Relaxed structures from a DFT study of the ligand transfer F* + Hhfac → hfac* + HF, which hands hfac to a top Al atom (originally bonded to 5 F) on α-AlF3(01-12) at its fivefold site

They can include metastable forms and reference structures, such as a clean host or a free molecule. Learned potentials proposed many of the starting structures, and made any amorphous part.

A slab (Al48C5F150H2O2), relaxed in r2SCAN+rVV10 with the first 56 atoms held:
207
Lattice="13.872 0 0 0.5614 13.8607 0 0 0 27.5" pbc="T T F"
F 6.68 0.451 6
F 13.616 0.451 6.001
F 3.353 3.916 6
F 10.285 3.914 6.001
F 6.958 7.379 6.001
F 13.898 7.383 6
F 3.633 10.847 6
F 10.57 10.849 6
F 1.965 0.369 7.363
F 8.901 0.369 7.363
F 3.991 1.794 7.396
F 10.927 1.794 7.397
F 5.574 3.834 7.363
F 12.509 3.834 7.362
F 0.663 5.26 7.395
F 7.6 5.259 7.396
F 2.246 7.3 7.363
F 9.181 7.299 7.362
F 4.272 8.725 7.396
F 11.207 8.725 7.395
F 5.854 10.765 7.363
F 12.791 10.765 7.363
F 0.944 12.19 7.396
F 7.88 12.19 7.396
Al 0.153 0.141 7.579
Al 7.089 0.141 7.579
Al 3.762 3.606 7.579
Al 10.697 3.606 7.58
Al 0.434 7.072 7.579
Al 7.37 7.071 7.579
Al 4.042 10.536 7.579
Al 10.978 10.537 7.579
Al 3.605 0.18 7.966
Al 10.541 0.18 7.967
Al 0.277 3.646 7.966
Al 7.214 3.645 7.967
Al 3.886 7.111 7.966
Al 10.822 7.111 7.965
Al 0.559 10.576 7.966
Al 7.494 10.576 7.966
F 6.93 1.913 8.076
F 13.866 1.913 8.076
F 2.002 3.298 8.083
F 8.938 3.297 8.086
F 3.603 5.378 8.076
F 10.539 5.378 8.075
F 5.611 6.763 8.085
F 12.546 6.763 8.082
F 7.211 8.843 8.075
F 14.147 8.843 8.077
F 2.283 10.227 8.084
F 9.219 10.228 8.083
F 3.883 12.308 8.076
F 10.819 12.308 8.077
F 5.891 13.693 8.084
F 12.827 13.693 8.084
F 4.142 3.338 9.419
F 0.814 6.804 9.421
F 7.746 6.807 9.423
F 4.421 10.27 9.424
F 11.358 10.265 9.417
F 1.097 13.729 9.419
F 8.028 13.733 9.422
F 11.054 3.361 9.468
F 3.297 0.603 9.616
F 10.222 0.608 9.61
F 6.922 4.072 9.619
F 13.841 4.069 9.614
F 3.57 7.537 9.614
F 10.508 7.521 9.616
F 7.177 11.001 9.614
F 14.118 10.999 9.616
F 5.461 0.6 10.886
F 12.396 0.587 10.876
F 0.683 2.01 10.872
F 7.606 2.015 10.882
F 2.133 4.064 10.865
F 4.275 5.483 10.88
F 11.21 5.475 10.943
F 5.733 7.532 10.872
F 12.675 7.528 10.866
F 0.946 8.945 10.884
F 7.879 8.949 10.878
F 2.411 10.993 10.879
F 9.343 10.996 10.872
F 4.56 12.411 10.884
F 11.494 12.407 10.856
F 9.074 4.067 10.955
Al 0.279 0.276 11.131
Al 7.213 0.277 11.138
Al 3.881 3.742 11.134
Al 0.55 7.203 11.138
Al 7.485 7.209 11.14
Al 4.162 10.672 11.14
Al 11.096 10.672 11.13
Al 10.825 3.736 11.238
Al 10.678 0.273 11.332
Al 0.422 3.741 11.349
Al 4.022 7.211 11.349
Al 10.959 7.209 11.348
Al 0.697 10.673 11.349
Al 7.631 10.676 11.347
Al 3.748 0.28 11.352
Al 7.354 3.748 11.358
F 3.494 2.041 11.614
F 10.431 2.016 11.631
F 5.594 3.42 11.598
F 12.559 3.395 11.617
F 7.092 5.514 11.615
F 14.043 5.506 11.615
F 2.269 6.888 11.611
F 9.201 6.898 11.614
F 3.773 8.975 11.616
F 10.707 8.98 11.599
F 5.878 10.352 11.614
F 12.814 10.355 11.611
F 7.38 12.439 11.614
F 14.324 12.437 11.614
F 2.557 13.81 11.611
F 9.488 13.804 11.605
F 6.929 0.74 12.881
F 13.848 0.742 12.864
F 3.568 4.203 12.871
F 7.161 7.681 12.873
F 14.118 7.666 12.878
F 3.856 11.137 12.879
F 10.789 11.155 12.863
F 10.585 4.126 12.995
F 4.146 0.008 13.071
F 0.843 3.477 13.063
F 7.702 3.471 13.074
F 4.409 6.939 13.07
F 11.374 6.976 13.053
F 1.091 10.399 13.069
F 8.019 10.397 13.067
F 11.602 13.812 13.053
F 2.137 0.639 14.406
F 4.277 2.141 14.423
F 11.183 2.073 14.368
F 5.712 4.114 14.394
F 12.707 4.095 14.4
F 7.865 5.624 14.437
F 2.395 7.572 14.417
F 9.324 7.599 14.362
F 4.543 9.073 14.417
F 11.506 9.091 14.357
F 6.009 11.024 14.434
F 12.952 11.049 14.406
F 1.256 12.534 14.394
F 8.155 12.536 14.38
Al 0.401 0.407 14.504
Al 7.301 0.409 14.534
Al 3.98 3.88 14.518
F 0.942 5.615 14.46
Al 0.651 7.353 14.529
Al 7.59 7.357 14.518
Al 4.265 10.809 14.526
Al 11.21 10.812 14.504
F 9.055 0.612 14.556
Al 10.962 3.835 14.769
Al 3.89 0.395 14.913
Al 10.843 0.374 14.853
Al 0.553 3.856 14.902
Al 7.471 3.867 14.905
Al 4.159 7.325 14.912
Al 11.09 7.35 14.867
Al 0.842 10.798 14.905
Al 7.781 10.794 14.904
F 12.638 0.049 15.042
F 5.682 0.066 15.106
F 0.256 2.045 15.11
F 7.148 2.052 15.125
F 2.359 3.546 15.096
F 9.227 3.54 15.066
F 3.846 5.526 15.126
F 10.786 5.591 15.062
F 5.959 7.036 15.098
F 12.899 7.045 15.111
F 0.531 9.004 15.133
F 7.467 8.999 15.144
F 2.639 10.485 15.106
F 9.584 10.487 15.081
F 4.135 12.455 15.129
F 11.082 12.452 15.141
F 10.782 7.842 16.429
F 3.595 0.805 16.498
F 10.717 0.754 16.517
O 11.37 3.436 16.548
F 0.311 4.211 16.521
F 7.126 4.257 16.488
F 3.866 7.732 16.498
F 0.541 11.241 16.48
F 7.52 11.246 16.484
H 12.04 1.194 17.14
F 9.626 5.292 17.425
O 12.946 1.208 17.581
C 11.44 3.787 17.747
C 10.623 4.997 18.249
F 11.433 6.051 18.373
C 13.084 2.122 18.483
F 1.503 1.686 18.607
C 12.291 3.218 18.705
C 0.422 1.835 19.371
F 10.105 4.725 19.455
H 12.431 3.761 19.628
F 0.225 0.704 20.058
F 0.639 2.823 20.24

A slab (Al48C5F150H2O2), relaxed in r2SCAN+rVV10 with the first 56 atoms held:
207
Lattice="13.872 0 0 0.5614 13.8607 0 0 0 27.5" pbc="T T F"
F 6.68 0.451 6
F 13.616 0.451 6.001
F 3.353 3.916 6
F 10.285 3.914 6.001
F 6.958 7.379 6.001
F 13.898 7.383 6
F 3.633 10.847 6
F 10.57 10.849 6
F 1.965 0.369 7.363
F 8.901 0.369 7.363
F 3.991 1.794 7.396
F 10.927 1.794 7.397
F 5.574 3.834 7.363
F 12.509 3.834 7.362
F 0.663 5.26 7.395
F 7.6 5.259 7.396
F 2.246 7.3 7.363
F 9.181 7.299 7.362
F 4.272 8.725 7.396
F 11.207 8.725 7.395
F 5.854 10.765 7.363
F 12.791 10.765 7.363
F 0.944 12.19 7.396
F 7.88 12.19 7.396
Al 0.153 0.141 7.579
Al 7.089 0.141 7.579
Al 3.762 3.606 7.579
Al 10.697 3.606 7.58
Al 0.434 7.072 7.579
Al 7.37 7.071 7.579
Al 4.042 10.536 7.579
Al 10.978 10.537 7.579
Al 3.605 0.18 7.966
Al 10.541 0.18 7.967
Al 0.277 3.646 7.966
Al 7.214 3.645 7.967
Al 3.886 7.111 7.966
Al 10.822 7.111 7.965
Al 0.559 10.576 7.966
Al 7.494 10.576 7.966
F 6.93 1.913 8.076
F 13.866 1.913 8.076
F 2.002 3.298 8.083
F 8.938 3.297 8.086
F 3.603 5.378 8.076
F 10.539 5.378 8.075
F 5.611 6.763 8.085
F 12.546 6.763 8.082
F 7.211 8.843 8.075
F 14.147 8.843 8.077
F 2.283 10.227 8.084
F 9.219 10.228 8.083
F 3.883 12.308 8.076
F 10.819 12.308 8.077
F 5.891 13.693 8.084
F 12.827 13.693 8.084
F 4.146 3.336 9.415
F 0.814 6.804 9.421
F 7.747 6.808 9.424
F 4.42 10.271 9.424
F 11.357 10.268 9.419
F 1.097 13.728 9.418
F 8.027 13.733 9.422
F 11.057 3.365 9.47
F 3.294 0.603 9.616
F 10.228 0.598 9.617
F 6.919 4.076 9.616
F 13.828 4.076 9.607
F 3.57 7.538 9.614
F 10.511 7.514 9.62
F 7.178 11.001 9.614
F 14.118 10.996 9.616
F 2.131 4.063 10.84
F 5.457 0.599 10.883
F 12.395 0.587 10.874
F 0.679 2.011 10.869
F 7.604 2.016 10.876
F 9.076 4.071 10.946
F 4.275 5.484 10.877
F 5.734 7.532 10.873
F 12.675 7.528 10.873
F 0.948 8.942 10.885
F 7.88 8.95 10.879
F 2.41 10.99 10.879
F 9.343 10.999 10.875
F 4.556 12.412 10.887
F 11.495 12.407 10.875
F 11.213 5.476 10.961
Al 0.274 0.273 11.129
Al 7.212 0.278 11.138
Al 3.879 3.743 11.126
Al 0.551 7.203 11.136
Al 7.487 7.21 11.141
Al 4.162 10.672 11.14
Al 11.096 10.673 11.134
Al 10.823 3.736 11.243
Al 0.419 3.744 11.325
Al 4.024 7.211 11.348
Al 0.695 10.671 11.349
Al 7.631 10.678 11.349
Al 3.745 0.282 11.353
Al 10.681 0.273 11.354
Al 7.355 3.748 11.351
Al 10.959 7.211 11.359
F 3.491 2.045 11.611
F 10.431 2.019 11.632
F 5.594 3.422 11.593
F 12.561 3.398 11.62
F 7.093 5.514 11.615
F 14.045 5.506 11.61
F 2.27 6.886 11.61
F 9.2 6.899 11.62
F 3.774 8.974 11.617
F 10.704 8.98 11.599
F 12.814 10.349 11.611
F 5.877 10.353 11.613
F 7.378 12.44 11.612
F 14.324 12.433 11.611
F 2.553 13.814 11.611
F 9.486 13.807 11.613
F 6.909 0.741 12.876
F 13.839 0.732 12.86
F 3.541 4.207 12.857
F 7.165 7.686 12.873
F 14.119 7.654 12.882
F 3.853 11.138 12.879
F 10.789 11.139 12.872
F 0.859 3.501 13.037
F 10.577 4.119 13.003
F 4.131 0.015 13.077
F 7.731 3.463 13.06
F 4.411 6.938 13.07
F 11.366 7 13.07
F 1.088 10.388 13.067
F 8.018 10.404 13.069
F 11.624 13.831 13.074
F 5.709 4.114 14.288
F 2.121 0.624 14.434
F 4.264 2.146 14.429
F 11.196 2.092 14.397
F 12.714 4.129 14.383
F 7.869 5.628 14.405
F 2.395 7.566 14.408
F 9.322 7.611 14.407
F 4.541 9.074 14.421
F 11.495 9.093 14.425
F 6.004 11.031 14.426
F 12.95 11.041 14.405
F 1.235 12.526 14.375
F 8.147 12.541 14.399
Al 0.381 0.394 14.501
Al 7.306 0.418 14.527
F 9.05 0.625 14.482
Al 3.986 3.885 14.497
F 0.944 5.618 14.52
Al 0.651 7.364 14.534
Al 7.587 7.36 14.519
Al 4.263 10.812 14.527
Al 11.203 10.82 14.519
Al 10.965 3.843 14.78
Al 0.558 3.856 14.837
Al 3.886 0.396 14.923
Al 10.833 0.395 14.912
Al 7.458 3.874 14.869
Al 4.162 7.325 14.909
Al 11.086 7.346 14.902
Al 0.837 10.8 14.902
Al 7.773 10.798 14.909
F 0.248 2.064 15.035
F 5.681 0.081 15.104
F 12.643 0.072 15.106
F 7.147 2.065 15.115
F 2.353 3.562 15.08
F 9.219 3.556 15.103
F 3.862 5.52 15.126
F 10.77 5.592 15.053
F 5.959 7.034 15.1
F 12.903 7.044 15.117
F 0.534 9.005 15.142
F 7.45 9.004 15.136
F 2.636 10.489 15.101
F 9.572 10.495 15.088
F 4.136 12.456 15.138
F 11.083 12.454 15.143
F 6.996 4.301 16.413
F 3.593 0.814 16.506
F 10.587 0.757 16.529
F 0.295 4.095 16.51
F 3.847 7.729 16.492
F 10.805 7.768 16.491
F 0.548 11.243 16.48
F 7.498 11.226 16.493
O 11.458 3.511 16.56
H 13.683 2.81 17.196
F 9.463 5.121 17.383
O 13.661 1.918 17.664
C 11.05 3.391 17.739
F 8.746 3.199 18.125
C 9.742 4.088 18.169
C 12.731 1.795 18.549
C 11.619 2.577 18.727
F 13.665 13.357 18.711
F 9.845 4.535 19.427
C 13 0.596 19.457
H 11.047 2.43 19.631
F 0.276 0.772 20.12
F 12.022 0.422 20.348

A slab (Al48C5F150H2O2), relaxed in r2SCAN+rVV10 with the first 56 atoms held:
207
Lattice="13.872 0 0 0.5614 13.8607 0 0 0 27.5" pbc="T T F"
F 6.68 0.451 6
F 13.616 0.451 6.001
F 3.353 3.916 6
F 10.285 3.914 6.001
F 6.958 7.379 6.001
F 13.898 7.383 6
F 3.633 10.847 6
F 10.57 10.849 6
F 1.965 0.369 7.363
F 8.901 0.369 7.363
F 3.991 1.794 7.396
F 10.927 1.794 7.397
F 5.574 3.834 7.363
F 12.509 3.834 7.362
F 0.663 5.26 7.395
F 7.6 5.259 7.396
F 2.246 7.3 7.363
F 9.181 7.299 7.362
F 4.272 8.725 7.396
F 11.207 8.725 7.395
F 5.854 10.765 7.363
F 12.791 10.765 7.363
F 0.944 12.19 7.396
F 7.88 12.19 7.396
Al 0.153 0.141 7.579
Al 7.089 0.141 7.579
Al 3.762 3.606 7.579
Al 10.697 3.606 7.58
Al 0.434 7.072 7.579
Al 7.37 7.071 7.579
Al 4.042 10.536 7.579
Al 10.978 10.537 7.579
Al 3.605 0.18 7.966
Al 10.541 0.18 7.967
Al 0.277 3.646 7.966
Al 7.214 3.645 7.967
Al 3.886 7.111 7.966
Al 10.822 7.111 7.965
Al 0.559 10.576 7.966
Al 7.494 10.576 7.966
F 6.93 1.913 8.076
F 13.866 1.913 8.076
F 2.002 3.298 8.083
F 8.938 3.297 8.086
F 3.603 5.378 8.076
F 10.539 5.378 8.075
F 5.611 6.763 8.085
F 12.546 6.763 8.082
F 7.211 8.843 8.075
F 14.147 8.843 8.077
F 2.283 10.227 8.084
F 9.219 10.228 8.083
F 3.883 12.308 8.076
F 10.819 12.308 8.077
F 5.891 13.693 8.084
F 12.827 13.693 8.084
F 4.14 3.338 9.419
F 0.813 6.798 9.419
F 7.746 6.809 9.421
F 4.421 10.269 9.423
F 11.358 10.268 9.417
F 1.097 13.728 9.42
F 8.026 13.737 9.426
F 11.054 3.364 9.469
F 3.3 0.604 9.617
F 10.234 0.595 9.619
F 6.921 4.076 9.617
F 13.841 4.072 9.612
F 3.566 7.538 9.613
F 10.504 7.517 9.615
F 7.177 11.005 9.613
F 14.117 10.998 9.615
F 5.463 0.604 10.893
F 12.4 0.585 10.885
F 0.689 2.008 10.872
F 7.605 2.02 10.88
F 2.133 4.064 10.867
F 4.272 5.483 10.88
F 5.729 7.536 10.865
F 12.671 7.52 10.868
F 0.944 8.938 10.878
F 7.879 8.955 10.872
F 2.41 10.988 10.875
F 9.344 11.001 10.871
F 4.561 12.411 10.882
F 11.499 12.405 10.881
F 9.075 4.072 10.967
F 11.209 5.474 10.953
Al 0.28 0.27 11.133
Al 7.217 0.282 11.145
Al 3.88 3.741 11.134
Al 0.549 7.198 11.133
Al 7.481 7.215 11.136
Al 4.162 10.672 11.139
Al 11.096 10.672 11.132
Al 10.828 3.731 11.242
Al 0.423 3.737 11.339
Al 4.021 7.212 11.345
Al 10.951 7.21 11.346
Al 0.696 10.667 11.348
Al 7.631 10.682 11.346
Al 3.75 0.28 11.353
Al 10.683 0.271 11.359
Al 7.351 3.753 11.352
F 3.491 2.042 11.616
F 10.431 2.017 11.63
F 5.59 3.424 11.595
F 12.567 3.388 11.612
F 7.085 5.521 11.609
F 14.046 5.5 11.617
F 2.268 6.885 11.608
F 9.193 6.901 11.617
F 3.772 8.975 11.616
F 10.702 8.978 11.591
F 12.814 10.345 11.608
F 5.877 10.353 11.612
F 7.378 12.443 11.615
F 14.328 12.431 11.617
F 2.559 13.808 11.61
F 9.489 13.804 11.611
F 6.934 0.747 12.89
F 13.857 0.742 12.865
F 3.565 4.205 12.874
F 7.156 7.701 12.866
F 14.116 7.651 12.873
F 3.849 11.14 12.876
F 10.786 11.12 12.87
F 10.623 4.106 12.998
F 4.145 0.006 13.073
F 0.843 3.48 13.065
F 7.673 3.472 13.065
F 4.413 6.938 13.066
F 11.344 7.004 13.058
F 1.09 10.374 13.064
F 8.019 10.408 13.065
F 11.61 13.837 13.08
F 2.136 0.626 14.414
F 4.267 2.147 14.41
F 11.229 2.079 14.448
F 5.706 4.123 14.438
F 12.716 4.108 14.441
F 7.85 5.642 14.366
F 2.389 7.565 14.385
F 9.307 7.625 14.427
F 4.545 9.076 14.415
F 6.003 11.04 14.411
F 12.949 11.019 14.394
F 1.265 12.511 14.369
F 8.156 12.549 14.4
Al 0.399 0.381 14.502
Al 7.321 0.432 14.548
F 9.064 0.637 14.549
Al 3.975 3.882 14.52
F 0.94 5.602 14.532
Al 0.649 7.349 14.523
Al 7.567 7.369 14.511
F 11.48 9.08 14.459
Al 4.262 10.814 14.523
Al 11.199 10.811 14.518
Al 10.967 3.823 14.788
Al 3.896 0.396 14.913
Al 10.86 0.373 14.938
Al 0.559 3.816 14.88
Al 7.479 3.887 14.888
Al 4.149 7.33 14.902
Al 11.07 7.333 14.876
Al 0.838 10.787 14.896
Al 7.769 10.808 14.903
F 9.224 3.55 14.999
F 10.732 5.589 15.025
F 12.664 0.02 15.063
F 5.689 0.088 15.106
F 0.259 2.029 15.112
F 7.141 2.082 15.137
F 2.352 3.543 15.111
F 3.828 5.529 15.122
F 5.945 7.032 15.103
F 12.882 7.03 15.064
F 0.529 8.987 15.141
F 7.43 9.011 15.131
F 2.638 10.477 15.099
F 9.564 10.485 15.088
F 11.077 12.434 15.13
F 4.138 12.457 15.138
F 3.598 0.826 16.492
F 0.299 4.13 16.538
F 7.228 4.366 16.469
F 3.826 7.737 16.482
F 10.816 7.685 16.5
F 0.544 11.227 16.472
F 7.484 11.232 16.486
F 10.703 0.661 16.565
O 11.263 3.689 16.625
H 13.246 5.107 17.187
F 8.941 2.378 17.378
O 13.009 5.988 17.618
C 10.69 3.991 17.709
C 9.67 2.984 18.303
C 11.927 6.063 18.304
C 10.922 5.133 18.477
F 12.573 8.325 18.596
F 10.368 2.066 18.983
F 8.836 3.584 19.161
C 11.889 7.339 19.156
H 10.218 5.34 19.269
F 10.642 7.739 19.387
F 12.46 7.049 20.342
